Relaxed structures from a DFT study of an O vacancy in amorphous InGaZnO4 of low density (4.75 g/cm³)

They can include metastable forms and reference structures, such as a clean host or a free molecule. Learned potentials proposed many of the starting structures, and made any amorphous part.

A periodic cell (Ga24In24O95Zn24, charge +2), relaxed in r2SCAN:
167
Lattice="13.7357 0 0 0 13.7357 0 0 0 13.7357" pbc="T T T"
Ga 9.281 5.263 0.012
Zn 4.851 8.955 0
O 12.315 10.044 0.032
O 13.135 3.233 0.097
O 9.202 9.765 0.196
Ga 13.089 11.712 0.246
O 7.818 1.505 0.296
Ga 6.135 5.884 0.42
O 6.381 7.734 0.368
O 9.194 12.775 0.624
O 10.038 3.663 0.759
Zn 8.235 8.217 0.82
O 6.495 12.022 0.893
In 1.387 2.916 0.982
O 1.035 11.552 0.965
In 4.476 2.024 1.072
O 11.913 12.931 1.059
Ga 11.841 3.833 1.246
O 9.231 6.594 1.265
O 4.046 13.63 1.433
Zn 2.707 8.221 1.524
Zn 2.078 13.208 1.462
O 0.643 0.937 1.553
O 2.283 6.21 1.568
O 0.889 8.831 1.559
In 8.311 11.078 1.623
O 11.839 5.583 1.73
In 0.141 6.333 1.71
O 3.11 3.132 2.088
Zn 7.601 1.174 2.222
O 4.386 8.952 2.152
O 9.606 1.328 2.319
O 5.968 5.75 2.273
Ga 10.484 13.343 2.292
O 0.709 4.267 2.539
O 7.665 9.267 2.538
Zn 5.452 12.496 2.623
O 5.837 2.659 2.711
Ga 10.333 6.12 2.684
O 11.872 2.876 2.836
Zn 2.702 4.829 2.933
In 0.846 10.545 2.88
O 9.654 11.844 3.047
In 6.075 7.729 3.061
O 6.633 0.06 3.345
Zn 13.716 0.118 3.33
O 1.46 12.581 3.43
Ga 10.113 2.779 3.456
Ga 5.575 4.373 3.462
O 9.557 4.615 3.617
O 13.631 6.986 3.58
O 12.681 10.195 3.598
O 11.847 13.281 3.695
O 10.566 7.543 3.78
Ga 3.971 9.616 3.881
O 4.439 11.418 3.856
Zn 12.376 8.365 3.963
Zn 8.874 8.696 3.962
In 13.501 3.272 4.093
Zn 5.479 1.267 4.249
O 7.765 7.1 4.18
O 4.029 5.012 4.263
O 2.178 9.837 4.37
In 11.111 11.243 4.411
O 4.73 8.13 4.678
O 3.684 0.679 4.907
O 6.809 4.446 4.897
Ga 8.34 5.503 4.857
In 2.947 12.476 4.94
O 13.65 1.376 4.964
O 10.201 1.865 5.008
Zn 11.704 0.644 5.252
Ga 0.079 6.451 5.329
O 9.879 9.651 5.333
Zn 3.751 6.548 5.495
O 13.397 4.643 5.555
O 1.781 6.926 5.757
O 12.55 7.686 5.925
O 5.582 2.01 6.067
In 10.54 7.763 6.189
O 9.346 6.075 6.329
Zn 1.839 9.693 6.296
O 11.236 11.851 6.344
Ga 3.757 1.597 6.516
Ga 6.617 3.452 6.482
O 2.514 11.49 6.687
Zn 0.399 0.861 6.866
O 8.411 3.488 6.868
In 9.784 2.019 7.009
O 11.512 0.749 7.193
Zn 10.113 10.558 7.245
O 2.392 0.567 7.424
Zn 13.13 4.003 7.368
O 3.77 6.261 7.468
O 3.301 2.998 7.595
O 11.202 3.549 7.719
O 13.658 12.866 7.714
In 1.837 6.884 7.868
O 1.38 8.915 7.914
Ga 11.825 12.752 7.891
O 6.088 4.247 8.021
In 9.621 4.935 8.049
O 10.06 8.806 7.988
O 0.067 2.319 8.244
O 0.127 5.613 8.164
In 1.829 12.397 8.458
In 4.111 4.648 8.641
O 10.442 11.769 8.802
O 9.642 1.5 9.044
In 11.812 1.942 9.146
In 2.069 2.109 9.078
O 10.921 6.177 9.252
Ga 12.769 6.162 9.493
Ga 6.792 3.865 9.693
O 8.51 4.526 9.768
In 10.811 8.267 9.764
O 12.882 8.002 9.857
O 11.865 13.632 9.911
O 2.4 4.139 9.967
O 1.925 7.087 10.034
In 1 9.022 9.991
O 1.839 10.988 10.037
O 1.577 0.167 10.072
O 6.858 2.04 10.201
Ga 10.32 12.605 10.408
Ga 8.608 1.525 10.516
O 5.213 4.43 10.493
O 3.56 1.764 10.747
O 11.592 3.156 10.754
Zn 13.554 13.617 10.793
Ga 1.504 5.522 10.86
Zn 10.011 4.208 11.005
O 13.387 5.344 11.088
Zn 5.38 1.211 11.181
O 8.913 13.559 11.259
Zn 13.135 3.462 11.79
O 10.795 8.37 11.806
Ga 2.223 0.94 11.853
O 0.382 1.656 11.874
In 3.835 3.666 11.919
O 10.643 11.485 11.869
O 8.89 2.72 11.972
O 5.903 13.318 12.046
O 0.886 9.543 12.11
In 2.21 11.118 12.109
O 10.422 5.506 12.373
Zn 11.858 6.72 12.443
O 2.147 4.982 12.517
O 13.332 12.826 12.55
O 2.684 13.068 12.702
Ga 10.656 9.881 12.828
O 5.357 2.399 12.914
Zn 7.104 3.093 12.877
O 4.047 10.577 13.018
O 11.012 1.113 13.144
Zn 10.7 12.932 13.129
In 7.649 13.298 13.088
O 2.712 2.176 13.274
O 7.515 4.886 13.436
O 3.269 7.89 13.381
O 4.625 5.113 13.481
In 4.66 12.466 13.462
In 13.025 0.94 13.623
Ga 3.099 6.121 13.593
O 13.324 7.129 13.557
Ga 0.094 8.884 13.607
Ga 9.58 2.07 13.653

A periodic cell (Ga24In24O95Zn24, charge +2), relaxed in HSE06:
167
Lattice="13.7357 0 0 0 13.7357 0 0 0 13.7357" pbc="T T T"
Ga 9.266 5.245 0.026
O 13.129 3.214 0.106
O 9.22 9.768 0.207
O 7.856 1.486 0.285
O 6.41 7.727 0.265
Ga 13.098 11.722 0.259
Ga 6.139 5.898 0.421
O 9.163 12.763 0.621
O 10.044 3.645 0.746
Zn 8.231 8.215 0.801
O 6.492 12.013 0.897
In 1.367 2.884 0.991
O 1.004 11.58 1.037
In 4.453 2.028 1.087
O 11.897 12.921 1.071
Ga 11.84 3.824 1.251
O 9.235 6.589 1.26
O 4.033 13.626 1.413
O 2.255 6.197 1.529
Zn 2.724 8.212 1.508
O 0.918 8.861 1.543
Zn 2.072 13.203 1.529
O 0.621 0.927 1.565
In 8.315 11.068 1.617
O 11.833 5.577 1.716
In 0.13 6.334 1.7
O 3.066 3.096 2.1
Zn 7.673 1.078 2.201
O 4.398 8.926 2.173
O 5.991 5.797 2.279
Ga 10.512 13.331 2.324
O 9.631 1.299 2.369
O 0.688 4.258 2.527
O 7.66 9.257 2.528
Zn 5.458 12.49 2.622
O 5.781 2.696 2.718
Ga 10.331 6.116 2.678
O 11.86 2.899 2.854
Zn 2.694 4.818 2.904
In 0.838 10.541 2.906
O 9.668 11.825 3.041
In 6.072 7.742 3.118
O 6.62 0.074 3.333
Zn 13.726 0.114 3.368
Ga 10.11 2.781 3.472
Ga 5.579 4.407 3.457
O 1.47 12.58 3.48
O 9.549 4.619 3.619
O 13.621 6.985 3.562
O 12.678 10.193 3.619
O 11.854 13.265 3.723
O 10.55 7.541 3.765
Ga 3.967 9.617 3.884
O 4.441 11.414 3.862
Zn 12.356 8.357 3.958
Zn 8.87 8.696 3.959
In 13.495 3.284 4.09
Zn 5.491 1.307 4.239
O 4.026 5.052 4.223
O 7.754 7.113 4.223
O 2.179 9.838 4.375
In 11.108 11.233 4.428
O 4.733 8.154 4.71
O 3.712 0.666 4.928
O 6.808 4.46 4.902
Ga 8.342 5.512 4.87
O 13.641 1.4 4.966
O 10.193 1.883 5.027
In 2.977 12.477 4.953
Zn 11.696 0.666 5.253
Ga 0.063 6.448 5.314
O 9.874 9.643 5.341
O 13.384 4.642 5.547
Zn 3.743 6.549 5.5
O 1.765 6.887 5.753
O 12.525 7.669 5.905
O 5.604 2.009 6.077
In 10.531 7.776 6.197
O 9.358 6.081 6.337
Zn 1.847 9.726 6.318
O 11.222 11.838 6.352
Ga 3.782 1.584 6.528
Ga 6.623 3.46 6.485
O 2.532 11.512 6.697
Zn 0.393 0.873 6.879
O 8.414 3.498 6.87
In 9.781 2.031 7.018
O 11.504 0.753 7.197
Zn 10.085 10.566 7.268
O 2.394 0.574 7.429
Zn 13.127 4.015 7.371
O 3.751 6.248 7.474
O 3.329 2.977 7.604
O 11.193 3.553 7.73
O 13.652 12.864 7.707
In 1.825 6.876 7.852
O 1.36 8.896 7.903
Ga 11.818 12.758 7.882
O 6.088 4.252 8.021
In 9.624 4.941 8.049
O 10.071 8.803 8.001
O 0.107 5.635 8.157
O 0.064 2.327 8.254
In 1.821 12.416 8.451
In 4.115 4.641 8.633
O 10.435 11.794 8.804
O 9.632 1.505 9.034
In 11.802 1.947 9.145
In 2.075 2.108 9.072
O 10.927 6.165 9.275
Ga 12.779 6.155 9.52
Ga 6.79 3.877 9.691
O 8.507 4.537 9.754
In 10.812 8.244 9.764
O 2.409 4.128 9.918
O 12.875 7.998 9.882
O 11.864 13.648 9.912
O 1.92 7.084 10.011
In 0.996 9.005 9.974
O 1.866 10.961 9.98
O 1.57 0.172 10.061
O 6.849 2.05 10.193
Ga 10.32 12.626 10.407
Ga 8.594 1.532 10.499
O 5.209 4.428 10.492
O 3.554 1.768 10.76
O 11.58 3.145 10.757
Ga 1.532 5.502 10.819
Zn 13.55 13.624 10.81
Zn 10.017 4.235 10.998
O 13.437 5.292 11.054
Zn 5.378 1.202 11.174
O 8.905 13.573 11.248
Zn 13.137 3.448 11.781
O 10.755 8.403 11.793
Ga 2.227 0.929 11.858
O 0.389 1.641 11.892
O 8.874 2.731 11.95
In 3.855 3.653 11.926
O 10.623 11.509 11.87
In 2.307 11.082 12.011
O 0.932 9.555 12.096
O 5.908 13.315 12.054
O 10.397 5.523 12.388
O 2.204 4.983 12.463
Zn 11.763 6.803 12.534
O 13.305 12.838 12.567
O 2.714 13.028 12.634
Ga 10.654 9.911 12.82
O 5.346 2.383 12.938
Zn 7.094 3.077 12.915
O 4.106 10.574 12.961
O 11.02 1.107 13.149
In 7.652 13.286 13.07
Zn 10.692 12.931 13.158
O 2.7 2.166 13.284
O 3.292 7.878 13.375
O 7.507 4.865 13.469
O 4.631 5.102 13.512
In 4.661 12.465 13.459
In 13.023 0.934 13.628
Ga 9.591 2.083 13.59
Ga 3.109 6.113 13.576
O 13.29 7.168 13.574
Ga 0.122 8.909 13.595
Zn 4.883 8.931 13.668
O 12.333 10.06 13.73

A periodic cell (Ga24In24O95Zn24, charge +2), relaxed in r2SCAN:
167
Lattice="13.7357 0 0 0 13.7357 0 0 0 13.7357" pbc="T T T"
Ga 9.733 1.932 0.079
O 3.054 2.633 0.137
Ga 9.236 5.206 0.103
Ga 13.115 11.553 0.082
O 13.041 3.406 0.218
O 9.34 9.691 0.209
O 7.906 1.401 0.256
O 9.001 12.618 0.283
O 6.612 7.726 0.432
Zn 3.238 9.157 0.358
Ga 6.166 5.965 0.499
O 10.03 3.632 0.828
O 1.077 11.495 0.817
In 1.263 3.082 0.946
Zn 8.461 8.133 0.892
O 11.992 12.822 0.865
O 6.251 11.326 0.972
In 4.637 1.735 1.056
Zn 2.082 13.201 1.348
Ga 11.783 3.939 1.388
O 1.797 5.421 1.374
O 9.292 6.486 1.401
Zn 6.013 9.304 1.417
O 4.116 13.444 1.435
O 0.67 0.925 1.486
O 0.764 8.756 1.522
In 8.445 11.074 1.521
In 0.091 6.683 1.711
O 11.911 5.67 1.922
O 9.965 1.154 1.998
O 4.209 9.034 1.971
Zn 7.941 0.936 2.231
O 6.24 5.367 2.271
Ga 10.847 13.309 2.278
O 7.737 9.364 2.486
Zn 5.523 12.257 2.623
O 5.235 2.534 2.843
In 0.851 10.462 2.754
Ga 10.376 6.157 2.867
O 9.817 11.892 2.872
O 8.085 2.75 2.987
O 11.791 2.997 2.981
O 1.375 3.402 3.023
Ga 6.58 3.761 3.109
Zn 2.613 4.845 3.127
O 6.653 13.677 3.141
Zn 0.173 0.183 3.342
O 1.536 12.522 3.285
Ga 9.905 2.818 3.434
O 12.717 10.157 3.614
O 13.686 6.901 3.712
Ga 3.942 9.472 3.744
O 12.075 13.187 3.659
O 9.733 4.739 3.912
O 10.508 7.676 3.852
O 4.552 11.233 3.885
In 5.761 6.549 3.958
Zn 12.409 8.336 3.99
Zn 8.639 8.648 4.021
Zn 5.529 1.054 4.225
In 13.461 3.251 4.215
O 3.915 5.513 4.196
O 2.184 9.849 4.268
In 11.106 11.172 4.352
O 7.732 6.979 4.465
O 4.646 8.125 4.759
In 2.977 12.259 4.802
O 10.143 1.724 4.901
O 6.679 4.548 4.872
O 3.8 0.432 4.985
O 13.622 1.316 5
Zn 11.677 0.556 5.19
Ga 8.466 5.364 5.165
O 9.71 9.763 5.315
Ga 0.01 6.534 5.531
O 13.575 4.689 5.629
Zn 3.413 6.737 5.591
O 5.674 1.907 6.022
O 1.606 7.393 5.959
O 12.471 7.802 5.964
In 10.453 7.905 6.18
Zn 1.779 9.507 6.207
O 11.124 12.011 6.209
Ga 6.59 3.427 6.424
Ga 3.834 1.431 6.528
O 8.45 3.701 6.581
O 9.372 6.206 6.559
O 2.452 11.352 6.559
Zn 0.343 0.9 6.872
In 9.852 2.185 6.876
Zn 9.961 10.695 7.143
O 11.532 0.846 7.16
Zn 13.185 4.117 7.444
O 2.362 0.518 7.45
O 3.644 6.26 7.474
O 3.466 2.853 7.603
O 11.236 3.647 7.698
O 13.587 12.906 7.737
Ga 11.742 12.824 7.792
O 6.12 4.202 8.002
O 9.997 8.955 7.962
O 0.005 5.878 8.056
In 1.828 7.041 8.066
O 1.533 9.139 8.089
O 0.058 2.393 8.191
In 9.689 5.001 8.184
In 1.795 12.325 8.216
In 4.115 4.625 8.587
O 10.373 11.852 8.688
O 9.643 1.69 8.924
In 2.042 2.208 9.034
In 11.836 1.969 9.131
O 10.906 6.243 9.387
Ga 12.762 6.287 9.54
O 2.247 4.295 9.58
Ga 6.771 3.877 9.721
In 10.738 8.356 9.709
O 8.529 4.433 9.807
O 12.809 8.141 9.834
O 11.871 13.637 9.875
In 0.878 9.197 10.03
O 1.254 11.463 10.045
O 1.444 0.496 10.156
O 1.829 7.213 10.15
O 6.854 2.057 10.259
Ga 10.337 12.613 10.331
Ga 8.662 1.643 10.431
Zn 13.631 13.062 10.403
O 5.192 4.47 10.485
O 11.679 3.154 10.772
Ga 1.537 5.523 10.778
O 3.54 2.011 10.951
O 13.434 5.346 11.003
O 8.893 13.599 11.02
Zn 10.067 4.159 11.108
Zn 5.332 1.283 11.247
O 10.629 8.373 11.733
Ga 2.167 1.073 11.802
O 10.698 11.489 11.768
Zn 13.134 3.591 11.912
O 9.013 2.646 12.007
O 0.797 9.753 12.019
O 5.791 13.3 12.076
In 4.053 3.809 12.175
In 1.821 11.558 12.166
O 2.24 4.901 12.34
O 0.696 2.039 12.39
O 13.598 12.735 12.407
O 10.366 5.484 12.457
Zn 11.649 6.845 12.495
In 7.678 13.412 12.748
Ga 10.712 9.874 12.768
O 2.732 13.354 12.791
Zn 7.294 3.044 12.932
O 3.558 10.647 12.945
O 11.114 1.047 13.002
O 5.511 2.413 12.969
Zn 10.663 12.897 13.082
O 2.277 7.777 13.273
O 7.477 4.887 13.436
Ga 0.419 8.665 13.419
In 13.109 0.854 13.536
O 13.215 7.095 13.459
In 4.661 12.257 13.466
O 4.523 5.471 13.58
O 12.358 9.933 13.63
Ga 2.778 6.096 13.659

A periodic cell (Ga24In24O95Zn24, charge +2), relaxed in HSE06:
167
Lattice="13.7357 0 0 0 13.7357 0 0 0 13.7357" pbc="T T T"
Ga 9.748 1.916 0.105
Ga 9.234 5.194 0.112
Ga 13.136 11.537 0.067
O 3.077 2.708 0.207
O 13.05 3.442 0.241
O 9.35 9.688 0.187
O 7.925 1.381 0.261
Zn 3.283 9.171 0.3
O 9.002 12.598 0.261
O 6.618 7.721 0.419
Ga 6.169 5.965 0.508
O 10.045 3.628 0.821
O 1.076 11.482 0.835
Zn 8.466 8.13 0.867
O 12.004 12.795 0.854
In 1.247 3.042 0.95
O 6.263 11.338 0.962
In 4.63 1.745 1.07
Ga 11.784 3.953 1.402
O 1.791 5.464 1.378
O 9.292 6.484 1.396
Zn 6.03 9.308 1.402
Zn 2.083 13.179 1.367
O 4.121 13.454 1.411
O 0.663 0.905 1.492
O 0.703 8.764 1.515
In 8.467 11.061 1.499
In 0.078 6.696 1.699
O 11.899 5.685 1.927
O 4.218 9.059 1.939
O 9.98 1.133 1.997
Zn 7.957 0.938 2.253
O 6.231 5.365 2.283
Ga 10.859 13.29 2.266
O 7.751 9.37 2.467
Zn 5.554 12.25 2.622
O 5.275 2.508 2.846
In 0.836 10.447 2.759
Ga 10.365 6.168 2.869
O 9.835 11.869 2.851
O 8.108 2.767 2.969
O 11.78 3.033 3.005
O 1.352 3.416 3.009
Ga 6.592 3.758 3.112
Zn 2.608 4.859 3.1
O 6.676 13.665 3.169
O 1.541 12.508 3.301
Zn 0.173 0.161 3.363
Ga 9.905 2.852 3.464
O 12.712 10.164 3.639
O 13.672 6.914 3.697
Ga 3.942 9.465 3.715
O 12.065 13.189 3.661
O 9.717 4.764 3.925
O 10.482 7.681 3.856
O 4.557 11.223 3.874
In 5.745 6.523 3.974
Zn 12.384 8.336 3.99
Zn 8.607 8.649 4.03
In 13.467 3.251 4.216
O 3.907 5.496 4.205
O 2.188 9.835 4.24
Zn 5.545 1.038 4.253
In 11.094 11.17 4.355
O 7.697 6.98 4.497
O 4.633 8.111 4.726
In 2.997 12.243 4.79
O 10.128 1.751 4.92
O 6.687 4.529 4.878
O 3.816 0.403 5.018
O 13.613 1.325 4.999
Zn 11.658 0.576 5.176
Ga 8.455 5.378 5.185
O 9.696 9.761 5.32
Ga 0 6.537 5.509
O 13.558 4.694 5.617
Zn 3.407 6.725 5.596
O 1.595 7.384 5.959
O 12.447 7.781 5.957
O 5.681 1.892 6.053
In 10.441 7.912 6.183
Zn 1.78 9.491 6.194
O 11.108 12.006 6.201
Ga 6.593 3.418 6.437
O 2.447 11.34 6.533
Ga 3.843 1.404 6.555
O 8.446 3.702 6.598
O 9.368 6.215 6.575
Zn 0.325 0.901 6.88
In 9.85 2.197 6.893
Zn 9.924 10.705 7.143
O 11.525 0.851 7.157
Zn 13.171 4.128 7.436
O 2.36 0.497 7.47
O 3.627 6.239 7.482
O 3.467 2.826 7.623
O 11.223 3.653 7.712
O 13.574 12.897 7.733
Ga 11.726 12.829 7.773
O 6.108 4.198 8.006
O 10.009 8.96 7.963
O 0.015 5.874 8.069
In 1.824 7.037 8.06
O 1.539 9.13 8.093
O 0.045 2.399 8.185
In 9.693 5.014 8.195
In 1.778 12.299 8.176
In 4.112 4.61 8.59
O 10.348 11.88 8.669
O 9.642 1.693 8.928
In 2.023 2.213 9.026
In 11.83 1.972 9.135
O 10.926 6.248 9.377
O 2.254 4.28 9.573
Ga 12.78 6.288 9.552
Ga 6.77 3.888 9.722
In 10.752 8.344 9.692
O 8.531 4.439 9.801
O 12.817 8.143 9.838
O 11.864 13.641 9.865
In 0.89 9.183 10.027
O 1.275 11.48 10.021
O 1.827 7.203 10.137
O 1.402 0.558 10.174
O 6.854 2.071 10.259
Ga 10.325 12.627 10.313
Ga 8.654 1.647 10.429
Zn 13.631 13.067 10.387
O 5.19 4.469 10.487
O 11.686 3.145 10.776
Ga 1.551 5.511 10.765
O 3.541 2.02 10.991
O 13.458 5.326 10.991
O 8.886 13.604 11.012
Zn 10.067 4.146 11.126
Zn 5.334 1.288 11.255
O 10.612 8.39 11.702
O 10.69 11.503 11.744
Ga 2.16 1.078 11.803
Zn 13.122 3.595 11.938
O 9.014 2.631 12.01
O 0.835 9.754 12.006
In 1.844 11.564 12.128
O 5.811 13.303 12.084
In 4.069 3.817 12.194
O 2.275 4.919 12.324
O 13.617 12.723 12.4
O 0.714 2.037 12.464
O 10.348 5.493 12.461
Zn 11.612 6.876 12.512
Ga 10.707 9.89 12.733
In 7.693 13.413 12.742
O 2.736 13.348 12.764
O 3.582 10.673 12.904
O 11.136 1.043 13.027
O 5.511 2.411 12.992
Zn 7.303 3.027 12.955
Zn 10.67 12.893 13.079
O 2.275 7.786 13.294
O 13.201 7.107 13.449
Ga 0.428 8.662 13.405
In 13.122 0.814 13.539
O 7.476 4.872 13.464
In 4.673 12.271 13.458
O 4.527 5.49 13.584
O 12.359 9.94 13.57
Ga 2.777 6.1 13.661

A periodic cell (Ga24In24O95Zn24, charge +2), relaxed in r2SCAN:
167
Lattice="13.7357 0 0 0 13.7357 0 0 0 13.7357" pbc="T T T"
Ga 2.92 5.926 0.029
Ga 9.777 1.902 0.123
Ga 9.226 5.104 0.124
O 7.949 1.397 0.225
Ga 13.194 11.493 0.235
O 13.135 3.16 0.292
Zn 2.942 9.208 0.33
O 9.299 9.73 0.277
O 9.03 12.618 0.337
O 2.182 7.506 0.426
Ga 6.217 5.961 0.506
O 6.554 7.746 0.475
O 10.112 3.603 0.875
O 11.992 12.761 0.933
In 4.557 1.677 0.97
Zn 8.391 8.17 0.955
O 6.258 11.359 1.034
O 1.084 11.305 1.062
In 1.383 2.921 1.171
O 1.869 4.998 1.248
O 9.355 6.533 1.242
Ga 11.9 3.958 1.388
Zn 5.892 9.322 1.442
In 0.389 6.721 1.498
O 4.081 13.407 1.496
O 0.723 0.8 1.575
In 8.395 11.111 1.607
Zn 2.1 13.03 1.581
O 11.983 5.734 1.785
O 9.997 1.171 2.002
O 4.067 9.304 1.976
Zn 7.949 0.952 2.236
O 6.301 5.405 2.269
Ga 10.852 13.317 2.354
O 0.199 8.481 2.505
O 7.673 9.375 2.53
O 5.233 2.519 2.712
Ga 10.427 6.212 2.723
Zn 5.492 12.258 2.703
O 8.101 2.798 2.888
O 11.873 3.069 3.008
Ga 6.564 3.759 3.037
In 0.766 10.447 3.027
O 9.703 12.008 2.987
O 6.653 13.696 3.131
O 1.692 3.071 3.204
Zn 2.475 4.913 3.22
Ga 9.928 2.916 3.346
O 0.598 5.701 3.416
Zn 12.254 8.544 3.425
O 12.463 10.469 3.386
Zn 0.198 0.221 3.508
O 1.512 12.527 3.492
O 10.441 7.791 3.615
O 9.742 4.828 3.787
Ga 3.932 9.539 3.796
O 12.027 13.329 3.77
In 5.742 6.546 3.964
O 4.569 11.284 4.034
In 13.639 3.474 4.133
Zn 8.589 8.685 4.09
Zn 5.487 1.075 4.17
O 3.926 5.515 4.206
O 7.7 7.012 4.512
O 2.209 9.935 4.474
In 10.97 11.266 4.467
O 4.635 8.143 4.74
O 6.706 4.557 4.787
O 10.08 1.874 4.866
O 3.813 0.434 5.01
O 13.643 1.493 5.045
Ga 0.145 6.473 5.022
In 2.98 12.247 5.01
Zn 11.732 0.929 5.124
Ga 8.506 5.414 5.095
O 12.594 7.74 5.253
O 9.717 9.706 5.421
Zn 3.394 6.767 5.585
O 13.454 4.762 5.687
O 1.546 7.299 5.851
O 5.68 1.972 5.953
In 10.718 7.889 6.005
Ga 6.564 3.507 6.348
O 9.556 6.244 6.432
Zn 1.722 9.58 6.351
O 11.519 11.592 6.366
Ga 3.85 1.501 6.497
O 8.432 3.818 6.557
Zn 0.427 0.958 6.847
O 2.402 11.41 6.79
In 9.748 2.218 6.853
O 11.393 0.796 7.098
O 2.377 0.597 7.434
Zn 13.155 4.043 7.373
Zn 10.262 10.482 7.363
O 3.436 6.277 7.466
O 3.486 2.891 7.603
O 11.177 3.641 7.679
Ga 11.826 12.805 7.691
O 6.081 4.283 7.918
O 13.613 13.086 7.864
In 1.48 6.849 7.952
O 10.607 8.721 7.978
O 1.094 8.918 7.993
In 9.672 5.087 8.104
O 0.035 2.375 8.251
O 13.542 5.625 8.448
In 1.801 12.501 8.449
In 4.067 4.695 8.535
O 10.461 11.95 8.692
O 9.583 1.737 8.91
In 11.767 1.956 9.04
In 2.089 2.17 9.057
Ga 6.747 3.911 9.615
O 2.249 4.235 9.598
O 10.906 6.079 9.587
O 8.488 4.492 9.705
In 11.202 8.156 9.819
Ga 12.486 5.17 9.867
O 1.937 7.145 10.032
In 1.267 9.159 10.026
O 1.837 11.181 10.035
O 11.818 0.125 10.123
O 1.618 0.328 10.153
O 6.811 2.11 10.235
Ga 10.339 12.706 10.328
Ga 8.599 1.641 10.415
O 5.213 4.563 10.389
O 11.798 3.487 10.519
O 13.025 8.629 10.638
Ga 1.575 5.522 10.751
Zn 13.576 13.726 10.812
O 3.569 1.994 10.901
Zn 9.927 4.207 11.037
O 8.821 13.612 10.98
Zn 5.347 1.226 11.236
O 13.581 5.209 11.338
O 10.507 8.339 11.774
O 10.543 11.539 11.751
Ga 2.293 1.114 11.976
O 9.045 2.655 11.958
Zn 13.22 3.422 12.02
In 4.142 3.827 12.023
O 0.452 1.677 12.079
In 1.913 11.537 12.085
O 5.809 13.305 12.148
O 1.273 9.534 12.209
O 2.447 4.988 12.251
O 10.37 5.347 12.483
Ga 13.392 8.769 12.482
O 13.702 12.635 12.535
Ga 10.506 9.923 12.687
Zn 11.375 6.845 12.819
O 2.823 13.281 12.772
In 7.716 13.361 12.766
O 5.481 2.415 12.944
Zn 7.296 2.992 12.923
O 11.152 1.024 13.025
O 3.612 10.599 12.98
Zn 10.7 12.862 13.131
O 7.484 4.833 13.436
O 13.068 7.272 13.441
O 12.287 10.034 13.362
In 4.67 12.215 13.522
O 2.857 2.276 13.604
O 4.641 5.324 13.589
In 13.11 0.795 13.72
